Relaxed surfaces of Gd3Pd7P4 (C2/m)

Miller indices refer to the conventional cell with roughly a = 15.4 Å, b = 4.0 Å, c = 9.4 Å, beta = 125.8°. A slab's termination, or an adsorbate's site, needn't be the most stable one. Unless it was free, the lattice is the bulk crystal's, which may come from another functional.

A (112) slab with C added as an adsorbate (1 C, 12 Gd, 16 P and 28 Pd atoms, net moment 13.7 μB), relaxed in RPBE with the first 31 atoms held:
57
Lattice="8.0597 0 0 3.331 12.0806 0 0 0 24.249" pbc="T T F"
P 8.575 7.344 6.565
Pd 9.014 4.953 6.697
P 4.506 8.536 6.652
Gd 2.004 1.911 7.039
Pd 6.846 9.037 7.065
Gd 9.946 9.866 7.059
Pd 7.182 0.866 7.19
Pd 4.739 10.885 7.21
Pd 7.704 12.05 7.177
Pd 5.051 2.856 7.284
Gd 5.995 6.048 7.253
P 7.449 3.277 7.408
Pd 2.826 6.953 7.36
P 3.352 4.51 7.629
Pd 8.519 7.928 8.988
P 7.581 10.414 8.956
P 3.408 11.676 9.016
Pd 2.481 0.121 9.454
Gd 9.104 5.038 9.546
Pd 8.437 2.027 9.605
Pd 3.268 2.974 9.573
Pd 6.339 3.999 9.586
Gd 5.027 8.968 9.645
Gd 5.555 0.984 9.687
Pd 4.056 5.806 9.735
P 6.556 6.479 10.061
Pd 9.826 10.209 10.188
P 2.483 7.621 10.305
P 3.14 1.378 11.444
Pd 7.188 10.872 11.56
P 7.126 2.521 11.687
Pd 1.567 3.232 11.973
Pd 5.223 6.971 12.146
Gd 8.096 8.012 12.056
Gd 0.619 0.046 12.195
Gd 4.576 3.965 12.195
Pd 7.323 4.994 12.174
Pd 2.35 6.044 12.177
Pd 3.125 8.9 12.283
P 5.515 9.419 12.747
Pd 5.242 1.047 12.76
P 9.401 10.643 12.792
P 2.25 4.495 14.106
Pd 2.87 2.095 14.311
P 6.249 5.723 14.326
Gd 7.719 2.843 14.475
Pd 8.608 6.129 14.47
C 1.265 0.833 14.628
Pd 6.468 8.122 14.573
Pd 9.251 9.004 14.576
Pd 4.078 10.007 14.648
Gd 6.925 11.263 14.645
Gd 3.592 7.063 14.72
Pd 9.991 11.894 14.823
Pd 4.725 4.067 15.053
P 5.1 1.664 15.211
P 4.022 11.974 15.954

A (112) slab with C added as an adsorbate (1 C, 12 Gd, 16 P and 28 Pd atoms, net moment 13.8 μB), relaxed in RPBE with the first 31 atoms held:
57
Lattice="8.0597 0 0 3.331 12.0806 0 0 0 24.249" pbc="T T F"
P 8.575 7.344 6.565
Pd 9.014 4.953 6.697
P 4.506 8.536 6.652
Gd 2.004 1.911 7.039
Pd 6.846 9.037 7.065
Gd 9.946 9.866 7.059
Pd 7.182 0.866 7.19
Pd 4.739 10.885 7.21
Pd 7.704 12.05 7.177
Pd 5.051 2.856 7.284
Gd 5.995 6.048 7.253
P 7.449 3.277 7.408
Pd 2.826 6.953 7.36
P 3.352 4.51 7.629
Pd 8.519 7.928 8.988
P 7.581 10.414 8.956
P 3.408 11.676 9.016
Pd 2.481 0.121 9.454
Gd 9.104 5.038 9.546
Pd 8.437 2.027 9.605
Pd 3.268 2.974 9.573
Pd 6.339 3.999 9.586
Gd 5.027 8.968 9.645
Gd 5.555 0.984 9.687
Pd 4.056 5.806 9.735
P 6.556 6.479 10.061
Pd 9.826 10.209 10.188
P 2.483 7.621 10.305
P 3.14 1.378 11.444
Pd 7.188 10.872 11.56
P 7.126 2.521 11.687
Gd 0.59 0.027 12.046
Gd 8.085 7.992 12.037
Pd 1.526 3.155 12.133
Gd 4.494 3.928 12.233
Pd 7.286 4.953 12.188
Pd 2.312 6.032 12.177
Pd 5.205 6.932 12.174
Pd 3.129 8.887 12.287
Pd 5.302 1.085 12.711
P 5.54 9.391 12.671
P 9.429 10.586 12.719
P 2.11 4.578 14.121
P 6.154 5.763 14.324
Gd 7.351 2.892 14.543
Pd 8.531 6.21 14.478
Pd 4.298 10.224 14.492
Pd 6.46 8.184 14.554
Pd 9.209 9.057 14.562
Gd 7.052 11.431 14.639
Pd 10.231 11.891 14.641
Gd 3.541 7.25 14.718
C 5.425 1.216 14.874
Pd 2.407 2.356 14.956
Pd 4.4 4.339 15.132
P 1.054 0.439 15.217
P 4.567 2.146 16.011

A (112) slab with CH3 added as an adsorbate (1 C, 12 Gd, 3 H, 16 P and 28 Pd atoms, net moment 13.8 μB), relaxed in RPBE with the first 31 atoms held:
60
Lattice="8.0597 0 0 3.331 12.0806 0 0 0 24.249" pbc="T T F"
P 8.575 7.344 6.565
Pd 9.014 4.953 6.697
P 4.506 8.536 6.652
Gd 2.004 1.911 7.039
Pd 6.846 9.037 7.065
Gd 9.946 9.866 7.059
Pd 7.182 0.866 7.19
Pd 4.739 10.885 7.21
Pd 7.704 12.05 7.177
Pd 5.051 2.856 7.284
Gd 5.995 6.048 7.253
P 7.449 3.277 7.408
Pd 2.826 6.953 7.36
P 3.352 4.51 7.629
Pd 8.519 7.928 8.988
P 7.581 10.414 8.956
P 3.408 11.676 9.016
Pd 2.481 0.121 9.454
Gd 9.104 5.038 9.546
Pd 8.437 2.027 9.605
Pd 3.268 2.974 9.573
Pd 6.339 3.999 9.586
Gd 5.027 8.968 9.645
Gd 5.555 0.984 9.687
Pd 4.056 5.806 9.735
P 6.556 6.479 10.061
Pd 9.826 10.209 10.188
P 2.483 7.621 10.305
P 3.14 1.378 11.444
Pd 7.188 10.872 11.56
P 7.126 2.521 11.687
Pd 1.561 3.171 12.031
Gd 0.562 0.019 12.063
Pd 5.233 6.97 12.136
Gd 8.127 8.019 12.058
Gd 4.567 3.96 12.2
Pd 7.342 5.007 12.152
Pd 2.349 6.02 12.177
Pd 3.15 8.906 12.303
P 5.552 9.391 12.732
Pd 5.194 1.084 12.759
P 9.46 10.66 12.81
P 2.263 4.453 14.123
P 6.21 5.698 14.356
Pd 2.704 1.978 14.475
Gd 7.636 2.988 14.463
Pd 8.633 6.12 14.467
Pd 4.244 10.283 14.521
Pd 6.507 8.107 14.562
Pd 9.313 8.985 14.57
Gd 7.129 11.167 14.615
Pd 6.913 0.039 14.692
Gd 3.62 7.076 14.681
Pd 4.627 3.998 15.049
P 5.071 1.619 15.204
P 1.117 0.429 15.451
C 1.224 0.544 17.339
H 2.251 0.345 17.679
H 0.95 1.555 17.676
H 3.871 11.897 17.795

A (112) slab with CH3 added as an adsorbate (1 C, 12 Gd, 3 H, 16 P and 28 Pd atoms, net moment 13.9 μB), relaxed in RPBE with the first 31 atoms held:
60
Lattice="8.0597 0 0 3.331 12.0806 0 0 0 24.249" pbc="T T F"
P 8.575 7.344 6.565
Pd 9.014 4.953 6.697
P 4.506 8.536 6.652
Gd 2.004 1.911 7.039
Pd 6.846 9.037 7.065
Gd 9.946 9.866 7.059
Pd 7.182 0.866 7.19
Pd 4.739 10.885 7.21
Pd 7.704 12.05 7.177
Pd 5.051 2.856 7.284
Gd 5.995 6.048 7.253
P 7.449 3.277 7.408
Pd 2.826 6.953 7.36
P 3.352 4.51 7.629
Pd 8.519 7.928 8.988
P 7.581 10.414 8.956
P 3.408 11.676 9.016
Pd 2.481 0.121 9.454
Gd 9.104 5.038 9.546
Pd 8.437 2.027 9.605
Pd 3.268 2.974 9.573
Pd 6.339 3.999 9.586
Gd 5.027 8.968 9.645
Gd 5.555 0.984 9.687
Pd 4.056 5.806 9.735
P 6.556 6.479 10.061
Pd 9.826 10.209 10.188
P 2.483 7.621 10.305
P 3.14 1.378 11.444
Pd 7.188 10.872 11.56
P 7.126 2.521 11.687
Pd 1.571 3.2 11.999
Gd 0.581 0.04 12.097
Pd 7.343 5.001 12.115
Pd 5.269 6.968 12.145
Gd 8.146 8.005 12.09
Gd 4.578 3.959 12.202
Pd 2.37 6.029 12.178
Pd 3.158 8.882 12.29
Pd 5.17 1.071 12.747
P 5.554 9.398 12.722
P 9.397 10.613 12.82
P 2.292 4.485 14.108
P 6.194 5.739 14.327
Pd 2.806 2.039 14.357
Pd 8.588 6.071 14.42
Gd 7.698 2.977 14.48
Pd 4.257 10.24 14.511
Pd 6.475 8.153 14.561
Pd 6.863 -0.001 14.668
Pd 9.462 9.091 14.696
Gd 7.088 11.229 14.698
Gd 3.581 7.091 14.781
P 1.129 0.484 15.104
Pd 4.662 4.041 15.052
P 5.118 1.665 15.173
C 10.072 8.204 16.614
H 9.972 7.112 16.794
H 3.016 8.538 16.956
H 9.36 8.662 17.312

A (112) slab (12 Gd, 16 P and 28 Pd atoms, net moment 13.9 μB), relaxed in RPBE with the first 31 atoms held:
56
Lattice="8.0597 0 0 3.331 12.0806 0 0 0 24.249" pbc="T T F"
P 8.575 7.344 6.565
Pd 9.014 4.953 6.697
P 4.506 8.536 6.652
Gd 2.004 1.911 7.039
Pd 6.846 9.037 7.065
Gd 9.946 9.866 7.059
Pd 7.182 0.866 7.19
Pd 4.739 10.885 7.21
Pd 7.704 12.05 7.177
Pd 5.051 2.856 7.284
Gd 5.995 6.048 7.253
P 7.449 3.277 7.408
Pd 2.826 6.953 7.36
P 3.352 4.51 7.629
Pd 8.519 7.928 8.988
P 7.581 10.414 8.956
P 3.408 11.676 9.016
Pd 2.481 0.121 9.454
Gd 9.104 5.038 9.546
Pd 8.437 2.027 9.605
Pd 3.268 2.974 9.573
Pd 6.339 3.999 9.586
Gd 5.027 8.968 9.645
Gd 5.555 0.984 9.687
Pd 4.056 5.806 9.735
P 6.556 6.479 10.061
Pd 9.826 10.209 10.188
P 2.483 7.621 10.305
P 3.14 1.378 11.444
Pd 7.188 10.872 11.56
P 7.126 2.521 11.687
Pd 1.565 3.198 12.005
Gd 0.598 0.034 12.105
Pd 5.246 6.972 12.143
Gd 8.13 8.019 12.057
Gd 4.575 3.96 12.202
Pd 7.34 5 12.161
Pd 2.359 6.027 12.176
Pd 3.141 8.88 12.293
P 5.548 9.402 12.732
Pd 5.169 1.067 12.76
P 9.437 10.666 12.803
P 2.27 4.481 14.113
P 6.233 5.714 14.344
Pd 2.798 2.028 14.363
Gd 7.69 2.952 14.488
Pd 8.632 6.138 14.456
Pd 4.219 10.19 14.538
Pd 6.502 8.125 14.556
Pd 9.31 9.018 14.57
Gd 3.619 7.082 14.709
Gd 7.076 11.207 14.692
Pd 10.183 12.056 14.686
P 1.128 0.454 15.102
Pd 4.667 4.035 15.053
P 5.106 1.647 15.187
